Relaxed structures from a DFT study of a recoiling Ge atom in SiGe (F-43m); bonded to 4 Si, 144-atom cell at 0 K, 33° from pointing at a bonded neighbour, on a line that passes 0.2 Å from the Ge atom 3.9 Å ahead

They can include metastable forms, forms that only their symmetry keeps from distorting, and reference structures, such as a clean host or a free molecule. Many lattices were held, and may come from another functional. Learned potentials proposed many of the starting structures, and made any amorphous part.

A supercell after a recoil (72 Ge and 72 Si atoms), relaxed in r2SCAN:
144
Lattice="11.1062 -8.3296 -8.3296 11.1062 -8.3296 8.3296 -11.1062 -8.3296 8.3296" pbc="T T T"
Ge 9.838 -9.611 -6.942
Si 11.224 -11 -5.55
Si 8.44 -8.226 -5.56
Ge 9.834 -12.389 -4.163
Ge 15.381 -12.38 -4.162
Ge 7.05 -9.61 -4.168
Ge 12.615 -9.61 -4.16
Si 5.663 -13.777 -2.785
Si 11.224 -13.774 -2.777
Si 16.771 -13.777 -2.785
Si 8.439 -11.001 -2.781
Si 14.013 -10.98 -2.756
Si 5.664 -8.22 -2.783
Ge 4.275 -15.166 -1.399
Ge 9.829 -15.161 -1.393
Ge 15.382 -15.165 -1.398
Ge 7.049 -12.39 -1.393
Ge 12.611 -12.384 -1.388
Ge 4.275 -9.609 -1.398
Ge 9.829 -9.618 -1.391
Ge 7.053 -6.836 -1.393
Ge 4.274 -4.06 -1.391
Si 5.663 -16.555 -0.007
Si 11.216 -16.554 -0.008
Si 16.769 -16.553 -0.008
Si 0.109 -16.549 -0.006
Si 2.889 -13.776 -0.008
Si 8.436 -13.779 -0.005
Si 13.995 -13.779 -0.004
Si 0.108 -11 -0.005
Si 5.662 -10.997 -0.009
Si 11.213 -11.008 -0.001
Si 2.888 -8.222 -0.004
Si 8.441 -8.228 -0.005
Si 5.662 -5.451 -0.005
Si 0.112 -5.445 -0.005
Si 2.887 -2.667 -0.004
Ge 4.276 -17.939 1.386
Ge 9.833 -17.948 1.381
Ge 15.382 -17.94 1.382
Ge 1.499 -15.162 1.379
Ge 7.051 -15.17 1.383
Ge 12.603 -15.166 1.382
Ge 18.157 -15.166 1.382
Ge -1.283 -12.39 1.378
Ge 4.276 -12.386 1.379
Ge 9.823 -12.395 1.384
Ge 15.382 -12.388 1.381
Ge 1.498 -9.612 1.383
Ge 7.052 -9.617 1.385
Ge 12.602 -9.621 1.384
Ge -1.278 -6.832 1.38
Ge 4.274 -6.832 1.388
Ge 1.5 -4.056 1.384
Si 5.664 -19.336 2.766
Si 11.22 -19.335 2.771
Si 16.77 -19.326 2.774
Si 2.884 -16.55 2.771
Si 8.443 -16.56 2.767
Si 13.991 -16.555 2.77
Si 0.103 -13.779 2.766
Si 5.663 -13.776 2.768
Si 11.212 -13.783 2.773
Si 16.769 -13.777 2.769
Si -2.673 -10.996 2.76
Si 2.884 -11.003 2.769
Si 8.438 -11.008 2.777
Si 13.99 -11.008 2.773
Si 0.108 -8.222 2.768
Si 5.662 -8.225 2.769
Si -2.658 -5.445 2.778
Si 2.886 -5.441 2.777
Ge 7.068 -17.966 4.145
Ge 4.26 -15.148 4.15
Ge 9.834 -20.729 4.158
Ge 15.38 -20.72 4.153
Ge 12.607 -17.945 4.158
Ge -1.278 -15.171 4.159
Ge 9.828 -15.175 4.162
Ge 15.379 -15.166 4.156
Ge -4.055 -12.389 4.154
Ge 1.484 -12.385 4.152
Ge 7.051 -12.4 4.168
Ge 12.599 -12.394 4.16
Ge -1.285 -9.609 4.154
Ge 4.275 -9.614 4.154
Ge 9.828 -9.614 4.159
Ge -4.055 -6.836 4.158
Ge 1.499 -6.836 4.159
Ge 7.051 -6.838 4.157
Si 11.22 -22.112 5.548
Si 8.448 -19.34 5.545
Si 13.994 -19.332 5.546
Si 11.219 -16.559 5.549
Si -2.666 -13.779 5.543
Si 2.872 -13.77 5.539
Si 13.992 -13.778 5.548
Si 0.104 -10.996 5.543
Si 5.665 -10.997 5.543
Si 11.212 -11.005 5.548
Si -2.666 -8.22 5.548
Si 2.888 -8.226 5.544
Si 8.44 -8.224 5.547
Si 0.11 -16.556 5.55
Ge 5.664 -16.563 5.585
Si 8.429 -13.803 5.562
Si -5.44 -11.007 5.551
Ge 9.823 -23.49 6.937
Ge 7.042 -20.712 6.933
Ge 12.602 -20.717 6.935
Ge 9.827 -17.944 6.935
Ge 1.506 -15.174 6.936
Si 7.091 -15.175 6.934
Ge 12.605 -15.166 6.936
Ge -1.276 -12.392 6.93
Ge 4.26 -12.376 6.913
Ge 9.824 -12.396 6.937
Ge -4.052 -9.613 6.935
Ge 1.497 -9.61 6.932
Ge 7.053 -9.613 6.936
Ge 12.6 -9.614 6.935
Si 4.259 -17.959 6.96
Si 8.431 -22.101 8.322
Si 5.641 -19.314 8.309
Si 2.895 -16.586 8.311
Si 8.434 -16.537 8.308
Si 0.114 -13.782 8.32
Ge 5.689 -13.796 8.31
Si -2.663 -11.005 8.322
Si 2.886 -10.998 8.321
Si 8.45 -10.994 8.326
Ge 7.045 -17.934 9.697
Ge -1.277 -15.166 9.71
Ge 4.26 -15.199 9.724
Ge -4.054 -12.393 9.707
Ge 1.5 -12.391 9.707
Ge 7.076 -12.367 9.732
Si 0.111 -16.555 11.098
Si 5.663 -16.564 11.108
Si -2.666 -13.78 11.098
Si 2.885 -13.784 11.096
Ge 4.277 -17.955 12.493
Ge 1.501 -15.17 12.489
Si 2.888 -16.56 13.875

A supercell after a recoil (72 Ge and 72 Si atoms), relaxed in r2SCAN:
144
Lattice="11.1062 -8.3296 -8.3296 11.1062 -8.3296 8.3296 -11.1062 -8.3296 8.3296" pbc="T T T"
Ge 9.878 -9.594 -6.917
Si 11.255 -10.992 -5.521
Si 8.464 -8.224 -5.529
Ge 9.851 -12.381 -4.149
Ge 7.079 -9.591 -4.122
Ge 12.661 -9.602 -4.134
Si 14.155 -11.031 -2.878
Si 5.664 -13.757 -2.766
Si 16.792 -13.814 -2.795
Si 11.258 -13.742 -2.76
Si 5.673 -8.2 -2.781
Si 8.463 -11.004 -2.746
Ge 4.277 -15.152 -1.381
Ge 15.392 -15.177 -1.391
Ge 9.838 -15.13 -1.367
Ge 7.06 -12.393 -1.357
Ge 12.712 -12.346 -1.414
Ge 4.285 -9.598 -1.392
Ge 9.866 -9.605 -1.382
Ge 7.075 -6.84 -1.404
Ge 4.294 -4.052 -1.393
Si 0.169 -16.565 0.014
Si 16.794 -16.551 -0.003
Si 5.658 -16.528 0.023
Si 2.895 -13.756 0.004
Si 14.008 -13.785 -0.005
Si 0.101 -10.991 -0.004
Si 5.664 -10.995 0.012
Si 11.322 -10.951 -0.015
Si 2.881 -8.217 -0.036
Si 8.459 -8.224 -0.006
Si 5.671 -5.478 -0.032
Si 0.112 -5.424 -0.015
Si 2.914 -2.672 0.011
Si 11.158 -16.538 0.067
Si 8.447 -13.772 0.051
Ge 15.418 -12.352 1.3
Ge 4.285 -6.875 1.348
Ge 4.298 -17.943 1.414
Ge 15.392 -17.916 1.403
Ge 18.177 -15.186 1.41
Ge 1.523 -15.143 1.399
Ge 12.591 -15.148 1.405
Ge -1.278 -12.386 1.386
Ge 4.27 -12.382 1.415
Ge 9.883 -12.355 1.372
Ge 1.489 -9.582 1.366
Ge 7.066 -9.612 1.385
Ge -1.28 -6.809 1.372
Ge 1.506 -4.057 1.386
Ge 9.728 -17.923 1.488
Ge 7.028 -15.17 1.468
Si 16.787 -13.741 2.741
Si 14.015 -10.954 2.686
Si 2.855 -5.539 2.714
Si 11.214 -19.305 2.787
Si 16.78 -19.269 2.827
Si 2.903 -16.535 2.798
Si 13.998 -16.525 2.781
Si 5.641 -13.768 2.85
Si 11.185 -13.782 2.797
Si 0.121 -13.748 2.783
Si -2.687 -10.986 2.757
Si 2.878 -10.952 2.76
Si 8.473 -10.989 2.762
Si 0.086 -8.212 2.766
Si 5.67 -8.232 2.771
Si -2.654 -5.417 2.782
Si 8.262 -16.613 2.964
Ge 9.902 -20.777 4.147
Ge 15.398 -15.131 4.147
Ge 12.62 -12.362 4.117
Ge 1.438 -12.266 4.144
Ge -1.325 -9.569 4.149
Ge 9.907 -9.597 4.1
Ge 4.267 -4.203 4.052
Ge 15.39 -20.662 4.207
Ge 12.603 -17.912 4.17
Ge -1.255 -15.15 4.168
Ge 9.759 -15.175 4.204
Ge 4.152 -15.083 4.247
Ge -4.047 -12.378 4.158
Ge 7.056 -12.352 4.171
Ge 4.267 -9.594 4.176
Ge 1.477 -6.852 4.166
Ge 7.076 -6.857 4.151
Ge -4.057 -6.805 4.161
Ge 6.902 -18.261 4.333
Si 14.004 -13.742 5.527
Si 2.787 -13.616 5.541
Si -5.43 -10.984 5.545
Si 11.233 -10.998 5.534
Si 8.502 -8.227 5.517
Si 11.264 -22.146 5.555
Si 8.528 -19.466 5.567
Si 13.988 -19.295 5.57
Si 0.136 -16.527 5.563
Si 11.202 -16.538 5.559
Si -2.654 -13.76 5.551
Si 8.369 -13.776 5.584
Si 5.671 -10.968 5.564
Si 0.06 -10.925 5.553
Si -2.672 -8.173 5.559
Si 2.865 -8.219 5.571
Si 5.096 -18.393 6.14
Ge 4.852 -16.139 6.363
Ge 9.892 -23.538 6.943
Ge 12.607 -20.706 6.942
Ge 9.814 -17.946 6.929
Ge 12.607 -15.136 6.918
Ge 1.398 -14.997 6.917
Ge 9.815 -12.383 6.93
Ge -1.314 -12.319 6.938
Ge -4.068 -9.566 6.944
Ge 7.096 -9.592 6.929
Ge 12.635 -9.63 6.942
Ge 7.167 -20.863 6.954
Ge 4.275 -12.342 6.963
Ge 1.455 -9.581 6.98
Ge 6.972 -15.088 7.073
Si 5.776 -19.361 8.188
Ge 3.019 -16.257 8.202
Si 8.429 -16.537 8.322
Si 0.047 -13.687 8.347
Si -2.696 -10.959 8.332
Si 2.883 -10.96 8.342
Si 8.487 -10.954 8.34
Si 8.514 -22.201 8.36
Si 5.697 -13.62 8.446
Si 1.654 -17.882 9.575
Ge 7.033 -17.928 9.679
Ge -1.255 -15.167 9.708
Ge -4.027 -12.441 9.658
Ge 1.494 -12.348 9.726
Ge 4.309 -15.001 9.825
Ge 7.101 -12.268 9.784
Si 0.235 -16.559 10.998
Si -5.446 -11.131 11.034
Si 5.663 -16.523 11.095
Si -2.644 -13.796 11.098
Si 2.877 -13.694 11.173
Ge 4.289 -17.94 12.471
Ge 1.541 -15.183 12.488
Si 2.916 -16.566 13.882

A supercell after a recoil (72 Ge and 72 Si atoms), relaxed in r2SCAN:
144
Lattice="11.1062 -8.3296 -8.3296 11.1062 -8.3296 8.3296 -11.1062 -8.3296 8.3296" pbc="T T T"
Ge 9.847 -9.603 -6.943
Si 11.236 -10.992 -5.552
Si 8.446 -8.216 -5.564
Ge 9.846 -12.378 -4.163
Ge 15.392 -12.379 -4.168
Ge 7.064 -9.601 -4.165
Ge 12.626 -9.603 -4.161
Si 5.674 -13.769 -2.783
Si 11.234 -13.76 -2.773
Si 16.781 -13.771 -2.786
Si 8.454 -10.993 -2.776
Si 14.025 -10.98 -2.762
Si 5.674 -8.212 -2.783
Ge 4.283 -15.158 -1.399
Ge 9.841 -15.15 -1.39
Ge 15.389 -15.158 -1.401
Ge 7.061 -12.381 -1.392
Ge 12.621 -12.37 -1.381
Ge 4.285 -9.6 -1.398
Ge 9.844 -9.607 -1.385
Ge 7.062 -6.828 -1.395
Ge 4.284 -4.052 -1.392
Si 0.12 -16.544 -0.007
Si 5.671 -16.546 -0.008
Si 11.225 -16.547 -0.007
Si 16.777 -16.547 -0.011
Si 2.897 -13.77 -0.008
Si 8.447 -13.769 -0.003
Si 14.003 -13.773 -0.005
Si 0.119 -10.994 -0.008
Si 5.672 -10.989 -0.009
Si 11.237 -10.984 0.021
Si 2.898 -8.213 -0.006
Si 8.45 -8.218 -0.005
Si 0.122 -5.439 -0.006
Si 5.672 -5.443 -0.007
Si 2.898 -2.66 -0.003
Ge 4.287 -17.933 1.388
Ge 9.839 -17.941 1.378
Ge 15.393 -17.933 1.385
Ge 1.508 -15.157 1.38
Ge 7.06 -15.161 1.383
Ge 12.612 -15.16 1.383
Ge 18.161 -15.158 1.379
Ge -1.273 -12.38 1.376
Ge 4.285 -12.379 1.378
Ge 9.835 -12.384 1.386
Ge 15.383 -12.375 1.379
Ge 1.507 -9.601 1.379
Ge 7.062 -9.609 1.384
Si 12.588 -9.635 1.405
Ge -1.27 -6.822 1.381
Ge 4.285 -6.826 1.387
Ge 1.51 -4.051 1.381
Si 5.677 -19.332 2.765
Si 11.229 -19.327 2.768
Si 16.781 -19.318 2.778
Si 8.453 -16.553 2.765
Si 2.896 -16.543 2.772
Si 14.003 -16.545 2.771
Si 0.114 -13.77 2.763
Si 5.672 -13.768 2.767
Si 11.221 -13.775 2.773
Si 16.773 -13.764 2.767
Si -2.663 -10.986 2.759
Si 2.894 -10.991 2.765
Si 8.446 -11.001 2.778
Si 13.975 -10.984 2.756
Si 0.117 -8.213 2.768
Si 5.674 -8.217 2.768
Si -2.648 -5.436 2.781
Si 2.895 -5.437 2.774
Ge 7.079 -17.96 4.143
Ge 1.496 -12.375 4.147
Ge 9.847 -20.72 4.158
Ge 15.391 -20.71 4.161
Ge 12.617 -17.936 4.156
Ge -1.274 -15.159 4.153
Ge 9.835 -15.167 4.161
Ge 15.39 -15.156 4.158
Ge 4.27 -15.139 4.151
Ge -4.046 -12.379 4.151
Ge 7.059 -12.394 4.167
Ge 12.61 -12.386 4.159
Ge -1.275 -9.599 4.154
Ge 4.285 -9.603 4.152
Ge 9.838 -9.609 4.159
Ge -4.04 -6.828 4.164
Ge 1.506 -6.826 4.161
Ge 7.063 -6.833 4.157
Si 11.23 -22.111 5.543
Si 8.457 -19.335 5.545
Si 14.002 -19.323 5.548
Si 11.227 -16.552 5.547
Si 0.112 -16.547 5.541
Si -2.66 -13.769 5.541
Si 2.881 -13.76 5.537
Si 14.002 -13.769 5.547
Si -5.437 -10.998 5.544
Si 0.114 -10.989 5.541
Si 5.672 -10.99 5.54
Si 11.221 -11.001 5.548
Si 2.895 -8.218 5.543
Si 8.452 -8.218 5.548
Ge 5.676 -16.555 5.583
Si 8.436 -13.796 5.563
Si -2.653 -8.211 5.552
Ge 9.835 -23.485 6.937
Ge 7.057 -20.711 6.934
Ge 12.613 -20.715 6.933
Si 4.285 -17.972 6.945
Ge 9.836 -17.937 6.934
Si 7.1 -15.168 6.937
Ge 12.614 -15.159 6.934
Ge 1.491 -15.15 6.918
Ge -1.272 -12.38 6.928
Ge 4.268 -12.366 6.914
Ge 9.832 -12.391 6.937
Ge -4.049 -9.604 6.931
Ge 1.505 -9.605 6.932
Ge 7.063 -9.607 6.935
Ge 12.611 -9.609 6.936
Si 8.443 -22.097 8.323
Si 5.655 -19.314 8.308
Ge 2.883 -16.596 8.333
Si 8.444 -16.53 8.309
Si 0.115 -13.768 8.319
Ge 5.699 -13.785 8.31
Si -2.66 -10.995 8.318
Si 2.895 -10.989 8.324
Si 8.46 -10.988 8.327
Ge 7.053 -17.925 9.697
Ge -1.261 -15.166 9.71
Ge 4.285 -15.17 9.747
Ge -4.04 -12.39 9.706
Ge 1.509 -12.385 9.706
Ge 7.087 -12.359 9.735
Si 0.134 -16.573 11.084
Si 5.678 -16.553 11.114
Si -2.65 -13.777 11.1
Si 2.892 -13.77 11.106
Ge 4.277 -17.945 12.485
Ge 1.509 -15.173 12.484
Si 2.897 -16.554 13.876
